Relaxed structures from a DFT study of an O vacancy holding one H in amorphous InGaZnO4 (cooled at 270 K/ps)

They can include metastable forms and reference structures, such as a clean host or a free molecule. Learned potentials proposed many of the starting structures, and made any amorphous part.

A periodic cell (Ga24HIn24O95Zn24, charge +1), relaxed in r2SCAN:
168
Lattice="12.9061 0 0 0 12.9061 0 0 0 12.9061" pbc="T T T"
Zn 2.843 2.964 0.14
O 4.169 4.282 0.072
O 2.216 12.322 0.095
O 2.534 7.218 0.242
Zn 5.559 3.002 0.403
Zn 6.39 7.432 0.396
O 4.247 1.46 0.693
Ga 10.658 10.439 0.746
O 6.08 12.012 0.773
O 11.315 12.133 0.812
O 10.046 4.285 0.852
O 12.099 6.153 1.035
O 7.386 2.814 1.102
In 1.22 5.932 1.177
Zn 10.417 2.39 1.26
O 8.915 10.502 1.347
In 7.994 4.795 1.503
O 11.574 9.046 1.478
Zn 0.872 2.114 1.6
In 3.245 8.523 1.704
O 1.558 10.043 1.694
O 1.78 3.985 1.811
O 5.035 7.411 1.767
O 9.56 0.911 2.18
O 8.249 7.44 2.322
Zn 7.753 1.398 2.41
O 12.04 1.828 2.399
Zn 10.938 5.428 2.382
Ga 8.291 9.251 2.522
In 1.848 11.993 2.548
Ga 4.205 1.167 2.568
Ga 11.135 12.901 2.568
O 2.191 1.19 2.733
Zn 6.063 11.83 2.759
O 1.548 7.407 2.853
O 6.598 9.951 2.911
In 0.104 8.942 2.986
O 4.309 2.979 3.131
O 12.61 11.794 3.084
O 4.025 12.135 3.061
O 6.03 0.868 3.197
O 6.569 5.161 3.192
Ga 5.138 6.37 3.25
Ga 2.895 4.122 3.295
O 9.178 5.015 3.321
O 12.2 4.815 3.739
O 3.745 8.898 3.8
O 3.564 5.726 3.92
Ga 7.875 6.539 3.907
O 11.655 7.539 3.927
Zn 5.947 3.478 4.009
O 9.443 9.727 3.962
O 7.741 2.524 4.08
Ga 5.557 9.079 4.149
In 12.313 2.861 4.305
O 1.712 3.329 4.533
O 6.196 7.384 4.453
O 10.525 12.472 4.579
Ga 8.989 3.707 4.693
O 1.855 12.139 4.661
O 7.513 12.162 4.69
Zn 1.919 1.267 4.831
Ga 10.303 8.354 4.865
Ga 9.132 11.291 4.947
Ga 12.39 6.161 4.958
In 2.449 7.619 4.959
O 0.819 9.195 5.038
In 12.67 12.191 5.149
Ga 6.833 1.129 5.166
O 10.458 2.78 5.179
O 9.046 7.086 5.192
In 3.797 11.749 5.269
H 1.777 3.664 5.449
O 0.011 1.312 5.494
O 5.439 10.206 5.613
O 5.779 2.734 5.812
O 1.107 6.196 5.845
Zn 10.055 1.068 5.892
O 5.43 0.053 6.031
O 8.344 4.625 6.148
O 11.053 9.184 6.348
Ga 6.719 11.437 6.367
O 11.319 6.14 6.466
O 8.13 1.224 6.56
O 2.642 1.306 6.619
Ga 12.88 9.63 6.618
O 8.48 10.66 6.585
Zn 4.47 1.712 6.794
Ga 9.491 5.947 6.754
Zn 6.582 4.027 7.032
O 3.276 7.941 6.981
O 3.09 10.964 7.024
O 12.798 11.422 7.05
Ga 1.215 4.84 7.242
O 5.797 5.743 7.203
O 10.258 12.903 7.527
In 4.572 9.607 7.616
O 8.85 7.376 7.759
O 2.963 4.847 7.869
Zn 7.034 6.931 7.935
In 9.601 9.394 7.917
In 1.266 1.98 8.017
Zn 12.005 7.138 7.988
O 6.012 11.068 8.065
Ga 8.716 0.719 8.235
O 0.387 8.785 8.228
In 4.231 6.461 8.329
O 9.996 4.948 8.529
O 4.478 2.343 8.62
Zn 2.393 11.589 8.64
O 12.196 2.111 8.668
Zn 11.755 4.034 8.745
O 0.137 5.591 8.713
O 5.616 8.14 8.699
Zn 2.225 8.53 8.657
In 11.93 12.648 8.69
O 7.057 3.571 8.919
Ga 8.844 3.709 9.24
O 10.914 8.092 9.236
O 1.203 0.016 9.262
O 7.318 0.211 9.325
O 9.456 2.005 9.336
Ga 3.51 3.745 9.27
O 10.918 10.815 9.334
O 3.265 9.982 9.492
O 8.405 9.594 9.638
Ga 6.116 11.728 9.75
In 6.003 1.769 9.812
O 1.955 2.953 9.823
Zn 9.537 6.775 9.78
O 7.569 6.508 9.94
O 2.753 7.079 9.877
O 4.609 4.984 10.159
In 12.331 9.467 10.202
Zn 11.039 2.017 10.504
In 0.917 6.343 10.5
In 6.838 8.415 10.522
O 4.929 0.018 10.628
Ga 9.598 10.502 10.654
O 11.777 0.229 10.845
O 11.73 3.862 10.925
In 6.678 4.884 10.904
O 5.985 10.405 11.002
O 8.803 4.11 11.09
Zn 4.134 9.257 11.09
Zn 0.711 3.422 11.248
O 0.712 10.792 11.338
In 0.873 0.102 11.433
O 0.109 7.949 11.438
O 6.422 2.776 11.526
O 10.274 6.444 11.586
O 5.106 7.616 11.611
O 8.822 11.81 11.64
Ga 10.376 4.674 11.947
In 3.734 6.038 11.888
O 10.718 9.662 11.912
O 1.552 5.046 11.961
Zn 8.22 2.456 12.178
O 10.011 1.87 12.307
Zn 10.303 12.895 12.256
O 1.165 1.998 12.544
O 7.592 8.697 12.502
In 4.374 12.434 12.605
In 11.388 7.7 12.747
O 3.587 9.988 12.82
Ga 1.811 10.468 12.752
In 7.351 10.726 12.754
O 6.887 5.578 12.895

A periodic cell (Ga24HIn24O95Zn24, charge +1), relaxed in HSE06:
168
Lattice="12.9061 0 0 0 12.9061 0 0 0 12.9061" pbc="T T T"
Zn 2.838 2.982 0.15
O 4.172 4.29 0.073
O 2.535 7.13 0.255
Zn 5.575 3.033 0.385
Zn 6.382 7.415 0.384
O 4.264 1.498 0.713
O 6.037 11.979 0.737
O 10.043 4.284 0.849
Ga 10.635 10.414 0.754
O 11.278 12.107 0.845
O 12.106 6.154 1.036
O 7.392 2.821 1.102
In 1.21 5.889 1.167
Zn 10.415 2.383 1.251
O 8.89 10.475 1.339
In 7.991 4.79 1.509
O 11.58 9.034 1.474
Zn 0.872 2.07 1.583
In 3.227 8.479 1.68
O 1.54 10.099 1.708
O 1.785 3.964 1.808
O 5.03 7.401 1.762
O 9.564 0.924 2.206
O 8.235 7.455 2.333
Zn 7.751 1.408 2.422
O 12.04 1.839 2.39
Zn 10.936 5.422 2.378
Ga 8.267 9.259 2.542
Ga 11.13 0.002 2.577
Ga 4.205 1.159 2.579
In 1.851 11.956 2.648
O 2.188 1.141 2.71
Zn 6.011 11.815 2.724
O 1.544 7.408 2.828
O 6.581 9.961 2.937
In 0.106 8.917 2.973
O 12.614 11.85 3.119
O 4.011 12.136 3.117
O 6.031 0.843 3.183
O 4.283 2.949 3.18
O 6.559 5.162 3.196
Ga 5.13 6.375 3.246
Ga 2.888 4.114 3.298
O 9.161 5.011 3.311
O 12.185 4.821 3.749
O 3.736 8.853 3.783
O 3.558 5.716 3.902
Ga 7.862 6.545 3.904
O 11.656 7.548 3.939
Zn 5.932 3.479 4.02
O 9.428 9.732 3.974
O 7.724 2.524 4.088
Ga 5.533 9.078 4.157
In 12.29 2.866 4.283
O 6.186 7.388 4.446
O 1.682 3.329 4.515
O 10.518 12.468 4.596
Ga 8.974 3.711 4.688
O 1.855 12.157 4.726
O 7.526 12.177 4.745
Zn 1.901 1.284 4.841
Ga 10.294 8.355 4.864
Ga 12.386 6.167 4.963
In 2.438 7.628 4.958
O 0.81 9.191 5.027
Ga 9.135 11.288 4.973
O 10.445 2.784 5.149
Ga 6.842 1.134 5.193
O 9.048 7.077 5.178
In 12.653 12.222 5.171
In 3.806 11.788 5.316
H 1.731 3.656 5.429
O 12.899 1.337 5.482
O 5.425 10.21 5.617
O 5.789 2.739 5.823
O 1.11 6.203 5.833
Zn 10.054 1.077 5.888
O 5.433 0.066 6.048
O 8.358 4.63 6.149
O 11.043 9.177 6.347
Ga 6.721 11.424 6.367
O 11.321 6.15 6.469
O 2.637 1.336 6.625
O 8.147 1.255 6.574
Ga 12.864 9.629 6.605
O 8.485 10.645 6.602
Ga 9.498 5.953 6.749
Zn 4.467 1.733 6.804
Zn 6.591 4.044 7.035
O 3.284 7.95 6.976
O 3.105 10.969 7.037
O 12.772 11.415 7.039
Ga 1.227 4.848 7.244
O 5.799 5.753 7.221
O 10.278 0.017 7.539
In 4.572 9.614 7.625
O 8.85 7.376 7.746
O 2.969 4.87 7.885
Zn 7.034 6.946 7.95
In 9.6 9.38 7.92
In 1.25 2.027 7.992
Zn 12.009 7.139 8.001
O 6.013 11.071 8.06
Ga 8.74 0.736 8.235
O 0.381 8.797 8.221
In 4.234 6.473 8.326
O 10.009 4.957 8.532
O 4.519 2.375 8.62
Zn 2.221 8.527 8.637
Zn 2.396 11.584 8.65
O 12.204 2.11 8.675
O 0.152 5.604 8.724
O 5.61 8.152 8.701
In 11.935 12.645 8.699
Zn 11.767 4.04 8.758
O 7.082 3.595 8.923
O 1.191 0.008 9.243
Ga 8.863 3.725 9.247
O 10.908 8.104 9.234
O 7.34 0.219 9.31
O 9.46 2.022 9.34
Ga 3.522 3.752 9.266
O 10.928 10.815 9.352
O 3.26 9.974 9.491
O 8.413 9.581 9.642
Ga 6.14 11.74 9.735
In 6.052 1.796 9.78
O 1.974 2.941 9.803
Zn 9.542 6.783 9.792
O 7.573 6.523 9.95
O 2.762 7.088 9.869
O 4.617 4.982 10.167
In 12.332 9.465 10.205
Zn 11.036 2.009 10.513
In 0.949 6.338 10.502
In 6.828 8.426 10.518
O 4.972 0.062 10.582
Ga 9.606 10.48 10.658
O 11.796 0.23 10.849
O 11.728 3.849 10.933
In 6.689 4.896 10.897
O 5.98 10.421 10.985
O 8.812 4.122 11.092
Zn 4.115 9.226 11.093
Zn 0.717 3.393 11.229
In 0.899 0.086 11.388
O 0.103 7.93 11.408
O 0.685 10.78 11.364
O 6.432 2.785 11.508
O 10.292 6.444 11.595
O 5.116 7.586 11.59
O 8.832 11.782 11.648
Ga 10.384 4.677 11.95
O 1.542 5.017 11.938
In 3.751 6.022 11.888
O 10.714 9.642 11.922
Zn 8.227 2.475 12.18
O 10.004 1.848 12.31
Zn 10.319 12.878 12.257
O 1.18 1.973 12.532
O 7.559 8.704 12.488
In 4.423 12.573 12.541
In 11.415 7.695 12.74
In 7.342 10.72 12.738
O 3.515 9.808 12.843
Ga 1.832 10.483 12.75
O 2.337 12.312 12.822
O 6.898 5.559 12.894

A periodic cell (Ga24HIn24O95Zn24, charge +1), relaxed in r2SCAN:
168
Lattice="12.9061 0 0 0 12.9061 0 0 0 12.9061" pbc="T T T"
O 4.169 4.366 0.004
O 2.103 12.325 0.043
Zn 2.791 3.089 0.104
O 2.48 7.224 0.141
Zn 5.535 3.076 0.373
Zn 6.451 7.418 0.4
O 4.192 1.608 0.579
O 6.263 12.163 0.656
O 10.038 4.259 0.838
Ga 10.627 10.449 0.773
O 11.293 12.136 0.849
O 12.088 6.172 1.038
O 7.34 2.788 1.114
In 1.217 5.927 1.195
Zn 10.391 2.366 1.283
O 8.883 10.522 1.353
In 7.979 4.755 1.514
O 11.503 9.046 1.528
Zn 0.869 2.14 1.587
In 3.233 8.517 1.635
O 1.512 10.013 1.619
O 5.013 7.382 1.686
O 1.792 4.006 1.848
O 9.537 0.911 2.233
O 3.989 12.214 2.181
O 8.231 7.508 2.33
Ga 4.174 1.249 2.438
Zn 7.688 1.332 2.401
O 12.041 1.831 2.407
Zn 10.937 5.386 2.355
In 1.896 12.012 2.441
Ga 11.137 0.007 2.609
Ga 8.246 9.315 2.564
Zn 5.949 11.84 2.591
O 2.196 1.26 2.751
O 1.557 7.399 2.802
O 6.549 10.032 2.944
In 0.119 8.936 2.955
O 4.336 3.042 3.063
O 12.694 11.847 3.061
O 5.931 0.805 3.244
O 6.576 5.224 3.202
Ga 5.143 6.455 3.242
O 9.181 5.004 3.296
Ga 2.891 4.141 3.36
O 12.201 4.799 3.716
O 3.747 8.834 3.732
O 3.595 5.767 3.938
Ga 7.875 6.576 3.899
O 11.683 7.542 3.935
O 7.72 2.517 4.041
Zn 5.953 3.515 3.977
O 9.426 9.755 3.991
Ga 5.499 9.172 4.193
In 12.391 2.859 4.306
O 6.208 7.479 4.432
Ga 9.016 3.666 4.648
O 2.063 12.13 4.554
O 10.593 12.454 4.589
O 1.828 3.454 4.723
Zn 2.016 1.413 4.763
Ga 10.314 8.366 4.84
O 7.563 12.216 4.809
Ga 12.404 6.144 4.934
In 2.467 7.589 4.912
O 0.843 9.178 5.02
Ga 9.168 11.314 5.013
O 10.5 2.742 5.115
In 12.83 12.199 5.1
Ga 6.853 1.14 5.189
O 9.093 7.059 5.172
O 0.135 1.312 5.489
O 1.164 6.083 5.734
O 5.328 10.277 5.666
O 5.792 2.775 5.778
In 3.646 12.029 5.837
Zn 10.072 1.064 5.893
O 8.411 4.591 6.119
O 5.492 0.098 6.171
O 11.082 9.149 6.343
Ga 1.616 4.334 6.424
Ga 6.701 11.412 6.396
O 11.387 6.082 6.482
O 2.781 1.091 6.552
O 8.158 1.376 6.569
Ga 0.003 9.631 6.599
O 8.46 10.602 6.606
Ga 9.544 5.914 6.731
Zn 4.517 1.85 6.816
Zn 6.678 4.012 7.006
O 3.274 7.885 6.963
O 12.789 11.428 6.996
O 5.849 5.72 7.114
O 2.9 10.827 7.254
O 10.196 12.866 7.512
In 4.543 9.546 7.649
O 2.97 4.745 7.685
O 8.889 7.33 7.745
Zn 7.06 6.905 7.902
In 9.628 9.352 7.901
In 1.28 1.916 7.951
Zn 12.063 7.127 7.953
O 5.943 11.039 8.093
Ga 8.669 0.733 8.219
In 4.243 6.375 8.217
O 0.409 8.752 8.2
O 10.017 4.899 8.517
H 0.955 5.352 8.488
O 12.19 2.046 8.611
O 4.394 2.294 8.665
Zn 11.74 3.941 8.722
O 5.615 8.066 8.672
Zn 2.229 8.416 8.668
In 11.901 12.645 8.653
O 7.044 3.541 8.904
O 0.107 5.567 8.923
Zn 2.326 11.419 8.978
Ga 8.832 3.682 9.234
Ga 3.447 3.751 9.221
O 10.964 8.04 9.229
O 1.195 0.018 9.252
O 7.251 0.21 9.284
O 9.442 1.978 9.339
O 10.928 10.784 9.294
O 8.45 9.533 9.626
O 3.267 9.823 9.595
O 1.876 3.002 9.758
Zn 9.564 6.737 9.754
O 2.68 6.899 9.825
Ga 6.063 11.727 9.773
In 5.929 1.733 9.856
O 7.59 6.472 9.908
O 4.596 4.978 10.061
In 12.329 9.454 10.182
Zn 10.987 1.968 10.526
In 6.868 8.38 10.488
Ga 9.613 10.494 10.627
In 0.894 6.412 10.749
O 4.892 12.879 10.705
O 11.744 0.193 10.833
O 11.675 3.801 10.895
In 6.672 4.87 10.875
O 6.021 10.354 10.975
O 8.787 4.085 11.079
Zn 0.649 3.4 11.21
Zn 4.22 9.276 11.172
O 0.791 10.782 11.18
In 0.84 0.146 11.412
O 6.409 2.794 11.512
O 0.069 8.041 11.549
O 10.319 6.415 11.556
O 5.152 7.605 11.597
O 8.831 11.813 11.578
In 3.763 6.074 11.82
Ga 10.355 4.644 11.934
O 10.713 9.685 11.925
O 1.483 4.962 12.043
Zn 8.187 2.433 12.192
O 9.972 1.839 12.332
Zn 10.285 12.871 12.277
O 1.128 2.025 12.536
O 7.63 8.683 12.471
Ga 1.787 10.464 12.687
In 7.381 10.72 12.704
In 11.3 7.714 12.792
O 3.584 10.026 12.838
In 4.338 12.452 12.785
O 6.929 5.562 12.877

A periodic cell (Ga24HIn24O95Zn24, charge +1), relaxed in HSE06:
168
Lattice="12.9061 0 0 0 12.9061 0 0 0 12.9061" pbc="T T T"
Zn 2.787 3.101 0.101
O 2.48 7.18 0.133
Zn 5.538 3.103 0.355
Zn 6.442 7.407 0.386
O 4.202 1.634 0.587
O 6.235 12.13 0.63
O 10.033 4.264 0.831
Ga 10.612 10.423 0.781
O 11.258 12.112 0.875
O 7.341 2.801 1.114
O 12.099 6.182 1.052
In 1.217 5.905 1.178
Zn 10.392 2.366 1.272
O 8.866 10.491 1.347
In 7.977 4.757 1.514
O 11.52 9.036 1.522
Zn 0.875 2.126 1.585
In 3.224 8.488 1.621
O 1.501 10.042 1.643
O 5.006 7.374 1.681
O 1.799 4.004 1.845
O 9.541 0.928 2.25
O 3.975 12.23 2.16
O 8.22 7.511 2.337
Ga 4.177 1.255 2.438
Zn 7.688 1.351 2.412
O 12.04 1.854 2.396
Zn 10.938 5.38 2.355
In 1.91 12.005 2.48
Ga 11.133 0.02 2.611
Ga 8.224 9.314 2.577
Zn 5.92 11.83 2.564
O 2.202 1.251 2.754
O 1.565 7.391 2.776
In 0.129 8.898 2.943
O 6.536 10.034 2.964
O 4.328 3.038 3.08
O 12.709 11.922 3.069
O 5.931 0.795 3.233
O 6.572 5.223 3.202
Ga 5.141 6.456 3.237
O 9.169 4.991 3.286
Ga 2.889 4.143 3.361
O 12.181 4.795 3.737
O 3.747 8.804 3.727
O 3.595 5.767 3.928
Ga 7.867 6.574 3.895
O 11.687 7.544 3.946
Zn 5.946 3.513 3.988
O 9.411 9.747 3.999
O 7.709 2.514 4.058
Ga 5.488 9.164 4.203
In 12.363 2.858 4.295
O 6.205 7.475 4.424
Ga 9.008 3.665 4.648
O 2.068 12.134 4.575
O 10.585 12.44 4.595
O 1.826 3.467 4.719
Zn 2.004 1.435 4.771
Ga 10.309 8.361 4.839
O 7.563 12.215 4.836
Ga 12.403 6.144 4.942
In 2.467 7.586 4.911
O 0.836 9.157 5.011
Ga 9.164 11.304 5.023
O 10.485 2.733 5.105
In 12.827 12.22 5.101
Ga 6.85 1.137 5.204
O 9.098 7.046 5.157
O 0.121 1.326 5.463
O 1.17 6.08 5.72
O 5.334 10.256 5.68
O 5.797 2.771 5.791
Zn 10.062 1.053 5.891
In 3.63 12.057 5.865
O 8.425 4.59 6.123
O 5.476 0.093 6.158
O 11.073 9.145 6.341
Ga 1.63 4.335 6.425
Ga 6.696 11.403 6.393
O 11.389 6.092 6.486
O 2.77 1.102 6.564
O 8.158 1.359 6.578
Ga 12.898 9.627 6.586
O 8.464 10.599 6.617
Ga 9.549 5.918 6.728
Zn 4.514 1.849 6.828
Zn 6.681 4.024 7.009
O 3.283 7.891 6.961
O 12.778 11.424 6.973
O 5.856 5.731 7.126
O 2.917 10.83 7.257
O 10.21 12.88 7.536
O 2.99 4.759 7.681
O 8.89 7.333 7.73
In 4.548 9.556 7.653
In 1.266 1.97 7.949
Zn 7.061 6.923 7.912
In 9.628 9.344 7.901
Zn 12.065 7.126 7.968
O 5.936 11.06 8.091
Ga 8.679 0.74 8.228
In 4.25 6.385 8.208
O 0.407 8.76 8.193
O 10.021 4.905 8.52
H 0.946 5.34 8.491
O 12.195 2.039 8.624
O 4.425 2.317 8.671
Zn 11.738 3.94 8.739
O 5.612 8.079 8.671
Zn 2.232 8.416 8.654
In 11.91 12.645 8.663
O 7.057 3.556 8.908
O 0.115 5.571 8.939
Zn 2.326 11.421 8.969
Ga 8.839 3.693 9.237
Ga 3.46 3.765 9.212
O 10.959 8.053 9.225
O 1.185 0.012 9.251
O 7.259 0.223 9.291
O 9.443 1.992 9.336
O 10.945 10.783 9.31
O 8.463 9.519 9.627
O 3.26 9.825 9.59
O 1.899 3.007 9.758
Zn 9.567 6.748 9.765
O 2.691 6.901 9.82
Ga 6.068 11.742 9.769
In 5.947 1.747 9.852
O 7.591 6.487 9.915
O 4.606 4.99 10.058
In 12.333 9.45 10.182
Zn 10.974 1.959 10.537
In 6.864 8.392 10.484
Ga 9.627 10.469 10.63
O 4.912 12.903 10.702
O 11.756 0.195 10.841
In 0.93 6.403 10.75
O 11.668 3.787 10.902
In 6.681 4.88 10.863
O 6.021 10.363 10.958
O 8.791 4.095 11.078
Zn 0.648 3.378 11.205
Zn 4.218 9.282 11.172
O 0.767 10.768 11.214
In 0.849 0.128 11.397
O 6.414 2.811 11.498
O 0.063 8.014 11.514
O 10.328 6.417 11.568
O 5.159 7.604 11.581
O 8.844 11.781 11.584
In 3.786 6.083 11.812
Ga 10.357 4.648 11.932
O 10.714 9.664 11.936
O 1.446 4.945 12.043
Zn 8.187 2.454 12.196
O 9.959 1.822 12.334
Zn 10.292 12.857 12.28
O 1.135 2.003 12.53
O 7.604 8.69 12.458
Ga 1.793 10.468 12.703
In 7.38 10.714 12.69
In 11.329 7.706 12.785
In 4.345 12.518 12.766
O 4.162 4.378 12.886
O 6.93 5.547 12.873
O 3.546 9.934 12.856
O 2.164 12.321 12.878

A periodic cell (Ga24HIn24O95Zn24, charge +1), relaxed in r2SCAN:
168
Lattice="12.9061 0 0 0 12.9061 0 0 0 12.9061" pbc="T T T"
O 6.812 5.473 0.038
O 2.493 7.242 0.158
O 2.003 12.269 0.196
O 4.179 1.474 0.425
Zn 5.447 3.108 0.433
Zn 6.328 7.324 0.485
Ga 10.643 10.46 0.698
O 6.251 12.101 0.67
O 11.316 12.155 0.672
O 9.96 4.282 0.879
O 7.285 2.768 1.123
In 1.188 5.907 1.075
O 12.059 6.218 1.085
Zn 10.405 2.38 1.151
O 8.916 10.504 1.336
Zn 1.023 2.248 1.45
O 11.525 9.067 1.462
In 7.931 4.729 1.566
In 3.22 8.462 1.698
O 1.542 9.97 1.714
O 4.918 7.221 1.841
O 1.633 4.086 1.952
O 9.569 0.924 2.167
O 12.081 1.851 2.171
O 3.979 12.191 2.19
Ga 4.171 1.224 2.321
Ga 11.189 0.047 2.428
Zn 7.708 1.309 2.378
Zn 10.899 5.428 2.383
O 8.187 7.48 2.354
Ga 8.265 9.289 2.538
In 1.884 12.071 2.454
Zn 5.93 11.818 2.602
O 4.448 3.097 2.739
O 2.26 1.358 2.763
O 1.612 7.374 2.844
In 0.099 8.843 2.889
O 6.573 10.015 2.965
O 12.686 11.934 2.986
O 5.921 0.802 3.209
Ga 2.921 3.994 3.217
O 9.154 5.006 3.327
O 6.556 5.22 3.284
Ga 5.093 6.399 3.455
O 12.191 4.784 3.719
O 3.779 8.89 3.766
Zn 5.938 3.46 3.902
Ga 7.854 6.564 3.93
O 11.689 7.5 3.922
O 7.705 2.492 4.017
O 9.444 9.72 3.962
In 12.23 2.811 4.082
O 3.63 5.524 4.238
Ga 5.541 9.176 4.237
O 6.192 7.473 4.534
O 2.031 12.215 4.592
O 10.556 12.427 4.566
Ga 8.959 3.667 4.666
O 2.1 3.445 4.812
Ga 10.31 8.323 4.819
O 7.559 12.219 4.827
Zn 1.973 1.449 4.861
Ga 12.436 6.106 4.941
In 2.387 7.901 4.963
O 0.766 9.288 4.971
Ga 9.162 11.269 4.998
O 10.431 2.702 5.064
In 12.744 12.233 5.052
Ga 6.798 1.132 5.151
O 0.072 1.365 5.237
O 9.078 7.047 5.179
O 1.249 6.227 5.636
O 5.716 2.788 5.7
O 5.32 10.267 5.705
Zn 9.943 1.02 5.801
Ga 2.52 4.889 5.857
In 3.568 12.03 5.91
O 5.422 0.092 6.115
O 8.379 4.58 6.145
O 11.035 9.085 6.339
O 11.374 6.073 6.434
Ga 6.697 11.412 6.386
O 8.061 1.425 6.561
Ga 12.825 9.602 6.589
O 8.419 10.518 6.553
O 2.668 1.121 6.737
Zn 4.451 1.834 6.716
Ga 9.54 5.899 6.734
O 12.717 11.375 6.897
Zn 6.641 3.957 7.017
O 3.275 7.928 6.968
O 5.784 5.675 7.128
O 2.957 10.867 7.406
O 10.055 12.818 7.432
O 3.072 4.67 7.568
H 12.857 0.792 7.708
O 8.835 7.301 7.731
In 4.599 9.557 7.701
Zn 7.03 6.836 7.908
In 9.559 9.296 7.878
Zn 12.056 7.105 7.955
O 5.995 11.081 8.104
Ga 8.65 0.817 8.202
O 0.396 8.796 8.2
In 4.239 6.426 8.285
In 1.523 1.61 8.512
O 4.545 2.28 8.548
O 9.977 4.974 8.546
In 11.773 12.518 8.523
O 0.13 5.679 8.74
O 5.644 8.06 8.692
Zn 2.202 8.437 8.673
O 7.08 3.461 8.89
Zn 11.783 4.266 8.901
O 9.659 2.061 9.148
Ga 3.651 3.751 9.123
Ga 8.851 3.689 9.234
O 10.908 8.047 9.201
Zn 2.635 11.412 9.242
O 12.775 2.659 9.274
O 10.889 10.735 9.26
O 7.347 0.221 9.366
O 8.391 9.48 9.625
Zn 9.53 6.744 9.748
O 3.348 9.708 9.655
O 2.73 6.912 9.816
Ga 6.178 11.685 9.809
O 1.651 12.864 9.756
In 5.932 1.673 9.882
O 7.551 6.432 9.915
O 4.671 5.027 9.989
O 2.428 2.874 10.139
In 12.307 9.402 10.179
Zn 11.087 2.102 10.514
In 0.828 6.319 10.498
In 6.852 8.307 10.561
Ga 9.576 10.438 10.59
O 11.691 0.211 10.665
O 4.919 12.794 10.676
In 6.648 4.841 10.908
O 6.032 10.3 10.998
Zn 0.602 3.399 11.071
O 11.576 3.983 11.072
O 8.717 4.063 11.085
Zn 4.224 9.17 11.256
O 0.669 10.687 11.345
O 6.34 2.772 11.529
O 0.046 7.916 11.469
O 8.78 11.744 11.549
In 0.657 0.013 11.6
O 10.05 6.519 11.656
O 5.117 7.498 11.665
In 3.634 5.997 11.767
O 1.436 5.005 11.936
O 10.686 9.655 11.88
Ga 10.211 4.747 11.992
Zn 10.226 12.871 12.106
O 9.919 1.826 12.238
Zn 8.121 2.423 12.211
Zn 2.942 2.691 12.2
O 1.06 1.979 12.426
O 7.521 8.61 12.58
O 4.01 4.195 12.71
In 11.305 7.696 12.746
In 7.371 10.658 12.732
Ga 1.748 10.407 12.788
In 4.324 12.307 12.766
O 3.583 10.057 12.85
